Relaxed structures: Pmc21 ScAlN2(010) [wurtzite (10-10)] on R-3m YOF(0001)

4 cells of ScAlN2(010) on 5 of YOF(0001), with [100] along [10-10]; the film is strained by −1.3% and −4.1% in the plane and +2.8% along its normal. The learned potential PET-MAD placed the film on the substrate, for up to three pairs of terminations. DFT then relaxed up to 6 Å on each side of the interface, with the rest of the substrate held and the rest of the film rigid, and the same atoms of each slab alone.

The strained slab of Pmc21 ScAlN2(010) [wurtzite (10-10)] alone (32 Al, 64 N and 32 Sc atoms), relaxed in r2SCAN+rVV10:
128
Lattice="0 6.5576 0 -9.4651 -3.2788 0 0 0 35.84" pbc="T T F"
N -9.31 -2.751 6.915
N -9.31 0.528 6.915
Sc -7.226 0.528 6.885
N -4.578 0.528 6.915
Sc -2.493 0.528 6.885
Sc -7.226 3.807 6.885
N -4.578 3.806 6.915
Sc -2.493 3.807 6.885
Al -4.912 -1.112 7.816
Al -4.912 2.167 7.816
Al -0.179 2.167 7.816
Al -0.179 5.446 7.816
N -6.841 -1.112 7.972
N -6.841 2.167 7.972
N -2.108 2.167 7.972
N -2.108 5.446 7.972
N -9.211 -1.111 9.65
N -4.478 -1.111 9.65
N -9.211 2.167 9.65
N -4.478 2.167 9.65
Al -7.326 -1.112 9.784
Al -7.326 2.167 9.784
Al -2.593 2.167 9.784
Al -2.593 5.446 9.784
N -7.008 0.528 10.74
N -2.276 0.528 10.74
N -7.008 3.807 10.74
N -2.276 3.807 10.74
Sc -4.842 0.528 10.787
Sc -0.11 0.528 10.787
Sc -4.842 3.807 10.787
Sc -0.11 3.807 10.787
N -9.378 -2.752 12.941
N -9.378 0.527 12.941
Sc -7.207 0.524 12.888
N -4.646 0.526 12.941
Sc -2.475 0.524 12.888
Sc -7.207 3.803 12.888
N -4.646 3.805 12.941
Sc -2.475 3.803 12.888
Al -4.954 -1.117 13.918
Al -4.954 2.162 13.918
Al -0.221 2.162 13.918
Al -0.221 5.441 13.918
N -6.843 -1.117 14.04
N -6.843 2.162 14.04
N -2.11 2.162 14.04
N -2.11 5.441 14.04
N -9.21 -1.114 15.716
N -4.478 -1.114 15.716
N -9.21 2.165 15.716
N -4.478 2.165 15.716
Al -7.32 -1.116 15.838
Al -7.32 2.163 15.838
Al -2.587 2.163 15.838
Al -2.587 5.442 15.838
N -7.013 0.529 16.816
N -2.281 0.529 16.816
N -7.013 3.808 16.816
N -2.281 3.808 16.816
Sc -4.84 0.525 16.869
Sc -0.107 0.525 16.869
Sc -4.84 3.804 16.869
Sc -0.107 3.804 16.869
N -9.378 -2.752 19.025
N -9.378 0.527 19.025
Sc -7.207 0.524 18.971
N -4.646 0.526 19.025
Sc -2.475 0.524 18.971
Sc -7.207 3.803 18.971
N -4.646 3.805 19.025
Sc -2.475 3.803 18.971
Al -4.954 -1.117 20.001
Al -4.954 2.162 20.001
Al -0.221 2.162 20.001
Al -0.221 5.441 20.001
N -6.843 -1.117 20.123
N -6.843 2.162 20.123
N -2.11 2.162 20.123
N -2.11 5.441 20.123
N -9.21 -1.114 21.799
N -4.478 -1.114 21.799
N -9.21 2.165 21.799
N -4.478 2.165 21.799
Al -7.32 -1.116 21.921
Al -7.32 2.163 21.921
Al -2.587 2.163 21.921
Al -2.587 5.442 21.921
N -7.013 0.529 22.899
N -2.281 0.529 22.899
N -7.013 3.808 22.899
N -2.281 3.808 22.899
Sc -4.84 0.525 22.952
Sc -0.107 0.525 22.952
Sc -4.84 3.804 22.952
Sc -0.107 3.804 22.952
Sc -7.204 0.526 25.046
Sc -2.471 0.526 25.046
Sc -7.204 3.805 25.046
Sc -2.471 3.805 25.046
N -9.383 -2.752 25.095
N -9.383 0.527 25.095
N -4.65 0.527 25.095
N -4.65 3.806 25.095
Al -4.959 -1.112 26.056
Al -4.959 2.167 26.056
Al -0.227 2.167 26.056
Al -0.227 5.445 26.056
N -6.848 -1.114 26.184
N -6.848 2.165 26.184
N -2.115 2.165 26.184
N -2.115 5.444 26.184
N -9.207 -1.116 27.865
N -4.474 -1.116 27.865
N -9.207 2.163 27.865
N -4.474 2.163 27.865
Al -7.27 -1.115 28.024
Al -7.27 2.164 28.024
Al -2.538 2.163 28.024
Al -2.538 5.442 28.024
N -6.957 0.523 28.933
N -2.224 0.524 28.933
N -6.957 3.802 28.933
N -2.224 3.802 28.933
Sc -4.842 0.524 28.958
Sc -0.11 0.524 28.958
Sc -4.842 3.803 28.958
Sc -0.11 3.803 28.958
